Relaxed structures from a DFT study of an adatom of Ti on free-standing monolayer 1T-HfS2

They can include metastable forms and reference structures, such as a clean host or a free molecule. Learned potentials proposed many of the starting structures, and made any amorphous part.

A slab (Hf36S72Ti, charge +2, net moment 2 μB), relaxed in rev-vdW-DF2:
109
Lattice="21.7761 0 0 -10.888 18.8586 0 0 0 19" pbc="T T F"
S 19.947 1.048 7.566
S 1.84 1.057 7.589
S 5.485 1.084 7.62
S 12.697 1.061 7.65
S 16.292 1.07 7.594
S 0.003 4.18 7.606
S 3.654 4.185 7.645
S 14.503 4.188 7.648
S 18.134 4.182 7.613
S -1.816 7.324 7.595
S 1.826 7.326 7.61
S 16.317 7.321 7.615
S 10.877 10.425 7.618
S -3.635 10.47 7.585
S 0.007 10.474 7.59
S 3.642 10.473 7.61
S 7.275 10.459 7.644
S 14.499 10.46 7.613
S -5.451 13.625 7.586
S -1.811 13.629 7.586
S 1.823 13.626 7.597
S 5.454 13.623 7.606
S 9.078 13.594 7.59
S 12.672 13.58 7.566
S -7.239 16.81 7.566
S -3.623 16.789 7.615
S 0.004 16.783 7.617
S 3.63 16.778 7.614
S 7.251 16.775 7.566
S 10.87 16.774 7.558
S 9.074 1.065 7.663
S 7.267 4.191 7.681
S 10.882 4.193 7.685
S 5.463 7.323 7.651
S 9.077 7.326 7.68
S 12.687 7.324 7.66
Hf -9.001 15.674 8.834
Hf 0.001 0.055 8.926
Hf 9.026 15.687 8.929
Hf 3.738 0.076 8.998
Hf 18.056 0.051 8.969
Hf -3.627 6.295 9.049
Hf -0.001 6.295 9.045
Hf -5.43 9.418 9.042
Hf -1.808 9.428 9.034
Hf 1.81 9.432 9.05
Hf 10.876 12.441 8.999
Hf -7.224 12.539 9.047
Hf -3.612 12.562 9.017
Hf 0.004 12.567 9.035
Hf 3.62 12.569 9.047
Hf -5.398 15.701 9.047
Hf -1.798 15.71 9.044
Hf 10.893 0.004 9.096
Hf 9.085 3.146 9.145
Hf 12.699 3.146 9.125
Hf -1.828 3.168 9.051
Hf 1.818 3.175 9.06
Hf 5.466 3.185 9.138
Hf 16.317 3.173 9.095
Hf 3.624 6.3 9.075
Hf 7.262 6.284 9.128
Hf 10.891 6.275 9.143
Hf 14.517 6.28 9.093
Hf 5.429 9.426 9.075
Hf 9.049 9.389 9.136
Hf 12.727 9.391 9.114
Hf 7.232 12.553 9.06
Hf 1.808 15.709 9.052
Hf 5.416 15.714 9.051
Hf -3.585 18.856 9.117
Hf 3.595 18.856 9.096
S -7.306 14.695 10.434
S -0.004 2.045 10.478
S 3.608 2.062 10.522
S 14.533 2.087 10.545
S 18.155 2.069 10.493
S -1.811 5.23 10.502
S 1.8 5.232 10.516
S 16.351 5.246 10.532
S -3.622 8.386 10.495
S -0.005 8.382 10.494
S 3.617 8.389 10.521
S 14.543 8.39 10.537
S -5.438 11.534 10.49
S -1.819 11.527 10.48
S 1.812 11.529 10.495
S 5.443 11.54 10.516
S 12.698 11.549 10.497
S 9.092 11.559 10.521
S -3.635 14.658 10.491
S 0 14.659 10.497
S 3.639 14.669 10.503
S 7.3 14.696 10.479
S 10.922 14.672 10.517
S -9.06 17.781 10.517
S -5.468 17.803 10.498
S -1.809 17.784 10.54
S 1.818 17.791 10.534
S 5.471 17.817 10.494
S 9.029 17.838 10.512
S 7.253 2.083 10.571
S 10.896 2.079 10.572
S 5.424 5.249 10.57
S 9.069 5.242 10.588
S 12.721 5.24 10.571
S 7.24 8.394 10.569
S 10.896 8.393 10.569
Ti 10.86 16.778 11.442

A slab (Hf36S72Ti, charge +1, net moment 3 μB), relaxed in rev-vdW-DF2:
109
Lattice="21.7761 0 0 -10.888 18.8586 0 0 0 19" pbc="T T F"
S 1.825 1.051 7.583
S 5.461 1.058 7.601
S 9.072 1.053 7.627
S 12.703 1.053 7.627
S 16.312 1.06 7.599
S 19.95 1.051 7.582
S -0.001 4.182 7.607
S 3.636 4.185 7.613
S 7.262 4.188 7.627
S 10.888 4.191 7.635
S 14.513 4.188 7.626
S 18.138 4.185 7.613
S -1.817 7.33 7.602
S 1.816 7.33 7.603
S 5.45 7.331 7.612
S 9.078 7.332 7.626
S 12.698 7.332 7.625
S 16.325 7.33 7.611
S -3.635 10.478 7.602
S 0 10.478 7.599
S 3.634 10.478 7.603
S 7.267 10.474 7.612
S 10.888 10.456 7.598
S 14.508 10.474 7.612
S -5.452 13.625 7.606
S -1.817 13.625 7.603
S 1.816 13.625 7.603
S 5.45 13.625 7.607
S 9.076 13.611 7.582
S 12.7 13.611 7.582
S -7.251 16.771 7.584
S -3.631 16.773 7.613
S 0 16.771 7.613
S 3.629 16.773 7.613
S 7.249 16.771 7.582
S 10.889 16.764 7.578
Hf -0.001 0.033 8.966
Hf 3.686 0.033 9.004
Hf 18.087 0.035 9
Hf 0 6.29 9.048
Hf -1.814 9.43 9.047
Hf 1.812 9.431 9.048
Hf 10.887 12.504 9
Hf -3.627 12.571 9.047
Hf -0.001 12.571 9.048
Hf 3.625 12.571 9.048
Hf -9.045 15.699 8.968
Hf 9.041 15.698 8.965
Hf 10.887 0.004 9.07
Hf 14.496 -0.002 9.082
Hf 9.076 3.145 9.086
Hf 12.699 3.146 9.086
Hf -1.821 3.157 9.055
Hf 1.82 3.155 9.055
Hf 5.451 3.161 9.082
Hf 16.324 3.162 9.082
Hf -3.63 6.292 9.053
Hf 3.628 6.291 9.054
Hf 7.261 6.284 9.069
Hf 10.887 6.282 9.084
Hf 14.514 6.285 9.069
Hf -5.44 9.427 9.053
Hf 5.439 9.426 9.054
Hf 9.061 9.413 9.08
Hf 12.715 9.413 9.08
Hf -7.251 12.56 9.054
Hf 7.248 12.56 9.055
Hf -5.429 15.714 9.056
Hf -1.811 15.714 9.054
Hf 1.809 15.714 9.055
Hf 5.427 15.715 9.055
Hf -3.61 18.857 9.082
S -0.001 2.06 10.491
S 3.624 2.082 10.503
S 7.253 2.093 10.527
S 10.887 2.09 10.531
S 14.522 2.093 10.527
S 18.15 2.081 10.502
S -1.812 5.234 10.503
S 1.81 5.234 10.504
S 5.436 5.245 10.52
S 9.068 5.242 10.53
S 12.707 5.242 10.53
S 16.339 5.245 10.52
S -3.627 8.384 10.502
S -0.001 8.381 10.497
S 3.626 8.384 10.503
S 7.25 8.385 10.52
S 10.888 8.388 10.525
S 14.526 8.386 10.519
S -5.448 11.531 10.503
S -1.817 11.526 10.497
S 1.815 11.526 10.498
S 5.447 11.531 10.504
S 9.084 11.536 10.5
S 12.692 11.536 10.501
S 10.887 14.615 10.532
S -7.289 14.685 10.491
S -3.636 14.668 10.504
S -0.001 14.665 10.504
S 3.635 14.668 10.504
S 7.289 14.686 10.49
S -9.029 17.837 10.533
S -5.458 17.815 10.503
S -1.814 17.802 10.521
S 1.812 17.803 10.521
S 5.458 17.815 10.501
S 9.027 17.838 10.531
Ti 10.886 16.763 11.422

A slab (Hf36S72Ti, net moment 2 μB), relaxed in rev-vdW-DF2:
109
Lattice="21.7761 0 0 -10.888 18.8586 0 0 0 19" pbc="T T F"
S 10.888 16.764 7.555
S 1.821 1.041 7.676
S 9.072 1.049 7.703
S 12.705 1.049 7.701
S 19.958 1.04 7.676
S 5.454 1.054 7.681
S 16.325 1.052 7.678
S 0.001 4.179 7.697
S 3.629 4.183 7.699
S 7.26 4.188 7.704
S 10.888 4.19 7.708
S 14.518 4.188 7.702
S 18.149 4.183 7.697
S -1.812 7.329 7.698
S 1.814 7.329 7.699
S 5.445 7.333 7.7
S 9.076 7.334 7.703
S 12.701 7.334 7.702
S 16.333 7.333 7.698
S -3.631 10.479 7.697
S 0.001 10.476 7.697
S 3.633 10.479 7.698
S 7.265 10.481 7.698
S 10.888 10.466 7.68
S 14.512 10.481 7.697
S -5.453 13.626 7.695
S -1.818 13.621 7.696
S 1.82 13.62 7.696
S 5.455 13.625 7.695
S 9.082 13.619 7.675
S 12.693 13.619 7.675
S -7.262 16.772 7.676
S -3.636 16.766 7.697
S 0.001 16.763 7.697
S 3.637 16.765 7.695
S 7.264 16.771 7.675
Hf 3.66 0.018 9.097
Hf 10.889 -0.001 9.144
Hf 18.117 0.017 9.096
Hf -1.806 3.125 9.142
Hf 1.807 3.124 9.146
Hf -3.627 6.28 9.144
Hf 0.001 6.279 9.149
Hf 3.629 6.28 9.147
Hf 7.259 6.286 9.146
Hf 14.519 6.286 9.144
Hf -5.447 9.432 9.144
Hf -1.816 9.428 9.144
Hf 1.818 9.428 9.145
Hf 5.449 9.433 9.146
Hf 10.888 12.538 9.096
Hf -7.269 12.587 9.142
Hf -3.634 12.575 9.147
Hf 0.001 12.574 9.143
Hf 3.636 12.575 9.147
Hf 7.271 12.588 9.143
Hf -5.462 15.717 9.143
Hf -1.819 15.716 9.144
Hf 1.821 15.716 9.143
Hf 5.464 15.717 9.141
Hf 9.118 15.741 9.069
Hf 12.659 15.741 9.069
Hf 10.889 18.807 9.07
Hf 5.442 3.149 9.156
Hf 9.073 3.142 9.157
Hf 12.705 3.142 9.155
Hf 16.336 3.148 9.153
Hf 10.889 6.287 9.156
Hf 9.068 9.428 9.154
Hf 12.71 9.428 9.153
Hf -3.624 18.853 9.155
Hf 3.627 18.853 9.152
S 0.001 2.038 10.585
S 3.628 2.087 10.592
S 7.255 2.092 10.603
S 10.889 2.091 10.602
S 14.523 2.092 10.601
S 18.149 2.087 10.59
S -1.812 5.224 10.592
S 1.813 5.225 10.594
S 5.442 5.24 10.603
S 9.071 5.24 10.603
S 12.707 5.24 10.602
S 16.335 5.24 10.6
S -3.63 8.381 10.592
S 0.001 8.379 10.593
S 3.631 8.381 10.594
S 7.256 8.383 10.602
S 10.889 8.387 10.602
S 14.522 8.382 10.6
S -5.453 11.533 10.591
S -1.816 11.526 10.592
S 1.818 11.526 10.592
S 5.455 11.533 10.592
S 9.08 11.53 10.59
S 12.698 11.53 10.589
S 10.889 14.589 10.648
S -7.307 14.696 10.582
S -3.64 14.672 10.591
S 0.001 14.669 10.591
S 3.643 14.672 10.591
S 7.308 14.696 10.583
S -9.005 17.85 10.649
S -5.451 17.812 10.59
S -1.813 17.807 10.6
S 1.816 17.807 10.599
S 5.452 17.813 10.589
S 9.005 17.85 10.648
Ti 10.888 16.764 11.445

A slab (Hf36S72Ti, charge -1, net moment 1 μB), relaxed in rev-vdW-DF2:
109
Lattice="21.7761 0 0 -10.888 18.8586 0 0 0 19" pbc="T T F"
S 7.266 16.75 7.65
S 10.873 16.773 7.564
S 12.702 1.047 7.682
S 16.331 1.048 7.656
S 19.976 1.049 7.65
S 1.814 1.055 7.682
S 5.438 1.055 7.687
S 9.065 1.05 7.698
S 0.002 4.185 7.708
S 3.626 4.189 7.716
S 7.251 4.193 7.712
S 10.882 4.195 7.7
S 14.518 4.193 7.683
S 18.159 4.187 7.689
S -1.808 7.331 7.713
S 1.813 7.331 7.724
S 5.439 7.337 7.722
S 9.069 7.34 7.712
S 12.697 7.341 7.699
S 16.337 7.337 7.695
S -3.629 10.479 7.708
S 0.003 10.475 7.718
S 3.631 10.479 7.723
S 7.259 10.481 7.717
S 10.879 10.479 7.688
S 14.512 10.486 7.702
S -5.455 13.626 7.707
S -1.817 13.618 7.707
S 1.821 13.615 7.712
S 5.45 13.62 7.708
S 9.067 13.617 7.684
S 12.693 13.617 7.679
S -7.262 16.773 7.677
S -3.64 16.763 7.7
S 0 16.757 7.694
S 3.639 16.754 7.688
Hf 3.622 0.008 9.112
Hf 10.893 0 9.132
Hf 9.072 3.138 9.149
Hf 12.713 3.137 9.131
Hf 16.353 3.125 9.125
Hf 19.968 3.091 9.141
Hf 14.52 6.282 9.133
Hf 10.877 12.576 9.116
Hf -1.822 15.724 9.149
Hf 5.492 15.737 9.14
Hf 12.651 15.745 9.066
Hf 9.141 15.752 9.121
Hf 7.284 18.845 9.072
Hf 10.89 18.78 9.123
Hf 3.656 18.85 9.124
Hf 1.798 3.104 9.152
Hf 5.432 3.137 9.163
Hf -0.004 6.265 9.174
Hf 3.624 6.275 9.17
Hf 7.258 6.287 9.16
Hf 10.892 6.29 9.151
Hf 18.148 6.268 9.151
Hf -1.819 9.424 9.161
Hf 1.817 9.428 9.17
Hf 5.45 9.438 9.171
Hf 9.073 9.443 9.163
Hf 12.7 9.444 9.153
Hf 16.321 9.431 9.151
Hf -3.639 12.578 9.157
Hf 0.002 12.579 9.161
Hf 3.645 12.587 9.172
Hf 7.282 12.605 9.153
Hf 14.496 12.594 9.159
Hf -5.474 15.723 9.158
Hf 1.83 15.724 9.15
Hf -3.643 18.853 9.151
S -0.003 2.044 10.607
S 3.625 2.082 10.611
S 7.257 2.091 10.605
S 10.895 2.092 10.59
S 14.527 2.09 10.578
S 18.14 2.083 10.584
S -1.821 5.216 10.6
S 1.811 5.221 10.613
S 5.444 5.235 10.617
S 9.077 5.236 10.604
S 12.709 5.233 10.591
S 16.33 5.23 10.586
S -3.635 8.377 10.6
S -0.005 8.379 10.614
S 3.631 8.381 10.618
S 7.262 8.383 10.617
S 10.891 8.385 10.606
S 14.517 8.377 10.597
S -5.453 11.53 10.601
S -1.82 11.528 10.605
S 1.815 11.53 10.613
S 5.457 11.537 10.613
S 9.082 11.535 10.612
S 12.7 11.526 10.6
S -7.304 14.694 10.592
S -3.639 14.674 10.6
S 0.001 14.676 10.599
S 3.645 14.685 10.599
S 7.301 14.697 10.606
S -5.446 17.814 10.598
S -1.811 17.813 10.595
S 1.82 17.817 10.585
S 5.45 17.822 10.583
S 8.987 17.86 10.641
S 10.908 14.601 10.667
S -9.003 17.828 10.664
Ti 10.868 16.777 11.436

A slab (Hf36S72Ti, charge -2), relaxed in rev-vdW-DF2:
109
Lattice="21.7761 0 0 -10.888 18.8586 0 0 0 19" pbc="T T F"
S 10.888 16.763 7.571
S 5.436 1.042 7.667
S 9.069 1.041 7.686
S 12.708 1.041 7.687
S 16.342 1.042 7.668
S 1.804 1.054 7.663
S 19.973 1.054 7.663
S 0 4.187 7.72
S 3.615 4.188 7.704
S 7.251 4.19 7.687
S 10.889 4.191 7.683
S 14.526 4.19 7.687
S 18.162 4.188 7.704
S -1.807 7.333 7.732
S 1.808 7.333 7.732
S 5.432 7.341 7.707
S 9.071 7.341 7.686
S 12.707 7.341 7.686
S 16.345 7.34 7.707
S -3.625 10.482 7.731
S 0 10.476 7.739
S 3.626 10.482 7.731
S 7.254 10.49 7.703
S 10.888 10.487 7.667
S 14.523 10.49 7.702
S -5.447 13.622 7.718
S -1.817 13.614 7.731
S 1.818 13.614 7.731
S 5.448 13.622 7.718
S 9.062 13.626 7.662
S 12.715 13.626 7.662
S 0.001 16.749 7.706
S 7.259 16.75 7.663
S -7.258 16.75 7.662
S -3.638 16.752 7.703
S 3.639 16.752 7.703
Hf 10.888 0 9.133
Hf 5.418 3.115 9.135
Hf 9.064 3.137 9.123
Hf 12.713 3.137 9.124
Hf 16.36 3.114 9.135
Hf 7.259 6.286 9.133
Hf 10.889 6.298 9.124
Hf 14.518 6.286 9.133
Hf 9.086 9.467 9.133
Hf 12.692 9.467 9.133
Hf 10.888 12.63 9.099
Hf 9.152 15.76 9.135
Hf 12.625 15.76 9.135
Hf -7.306 18.83 9.099
Hf -3.667 18.849 9.134
Hf 3.668 18.849 9.134
Hf 7.308 18.83 9.1
Hf 10.888 18.767 9.135
Hf 1.802 3.081 9.157
Hf 19.975 3.082 9.157
Hf 0.001 6.258 9.189
Hf 3.63 6.266 9.168
Hf 18.147 6.266 9.169
Hf -1.821 9.425 9.185
Hf 1.822 9.425 9.185
Hf 5.462 9.439 9.168
Hf 16.315 9.439 9.168
Hf -3.653 12.586 9.187
Hf 0.001 12.581 9.185
Hf 3.654 12.586 9.187
Hf 7.305 12.614 9.155
Hf 14.471 12.613 9.155
Hf -5.503 15.734 9.155
Hf -1.832 15.725 9.167
Hf 1.833 15.726 9.168
Hf 5.504 15.735 9.156
S 0.001 2.048 10.619
S 3.635 2.084 10.602
S 7.255 2.092 10.584
S 10.888 2.099 10.581
S 14.522 2.092 10.584
S 18.142 2.084 10.603
S -1.819 5.216 10.617
S 1.82 5.217 10.617
S 5.453 5.229 10.595
S 9.077 5.236 10.581
S 12.7 5.236 10.581
S 16.324 5.229 10.596
S -3.639 8.376 10.619
S 0 8.376 10.63
S 3.64 8.376 10.619
S 7.272 8.379 10.595
S 10.889 8.387 10.584
S 14.505 8.379 10.595
S -5.464 11.531 10.615
S -1.819 11.527 10.63
S 1.82 11.527 10.63
S 5.465 11.531 10.616
S 9.085 11.525 10.601
S 12.692 11.526 10.601
S -7.299 14.691 10.618
S -3.645 14.682 10.615
S 0 14.679 10.618
S 3.646 14.682 10.616
S 7.299 14.691 10.618
S -5.45 17.82 10.601
S -1.818 17.822 10.595
S 1.819 17.823 10.595
S 5.451 17.82 10.602
S 10.889 14.588 10.665
S -9.003 17.85 10.665
S 9.005 17.85 10.666
Ti 10.889 16.763 11.429
